Crystal record: Sr2LaIr6Si6 (Fmmm)

Sr2LaIr6Si6 was modelled from SrIr2Si2 (I4/mmm; itself a constructed crystal) by replacing 33.3% of the Sr by La in an ordered pattern.

The geometry is from r2SCAN (VASP, 450 eV cutoff) under symmetry constraints. Single-point runs followed with N12 (VASP). Values from PBEsol (VASP) and the machine-learned potential PET-OMAD-S follow a separate relaxation.

Computing times, on virtual CPUs of a shared Intel Xeon server
Method | k-points | One run
r2SCAN (VASP) | 6×6×6 | not given
r2SCAN (GPAW) | 6×6×6 | 20 min on 8 CPUs
PBEsol (VASP) | 6×6×6 | not given
N12 (VASP) | 6×6×6 | not given
PET-OMAD-S | n/a | under 1 s on 1 CPU
One run is the wall time to compute the 15-atom cell from scratch, at fixed geometry with those k-points, plus any analysis of its bands, orbitals and charges, which differs between methods.

N12 is a nonseparable gradient functional of the Minnesota family, fitted to molecules and solids. The density of states is a broadened average over interpolated bands, and can be 20% or more from the value at the Fermi level itself.

The crystal is orthorhombic (Fmmm). Its primitive cell in POSCAR format:
Sr2LaIr6Si6
1.0
-4.1333 0 4.1333
2.0666 5.1923 -2.0666
-8.2682 0 -4.1349
Si La Sr Ir
6 1 2 6
Direct
0.3699 0.7398 0
0.702 0.7365 0.3326
0.0345 0.7365 0.6674
0.298 0.2635 0.6674
0.6301 0.2602 0
0.9655 0.2635 0.3326
0 0 0
0.3332 0 0.3337
0.6668 0 0.6663
0.583 0.5 0.8341
0.917 0.5 0.1659
0.25 0.5 0.5
0.083 0.5 0.8341
0.417 0.5 0.1659
0.75 0.5 0.5

Method | Formation energy (eV/atom) | Volume per atom (Å³) | Bulk modulus (GPa) | Density of states within 0.4 eV of E_F (states/eV per atom)
r2SCAN | −1.021 | 17.75 | n/a | 0.29
PBEsol | −0.960 | 17.33 | n/a | 0.32
PET-OMAD-S | −0.954 | 17.38 | 130 | n/a
N12 | n/a | n/a | n/a | 0.33

It has no band gap in r2SCAN.

At 0 K, PET-OMAD-S finds no imaginary vibration in a supercell of 60 atoms.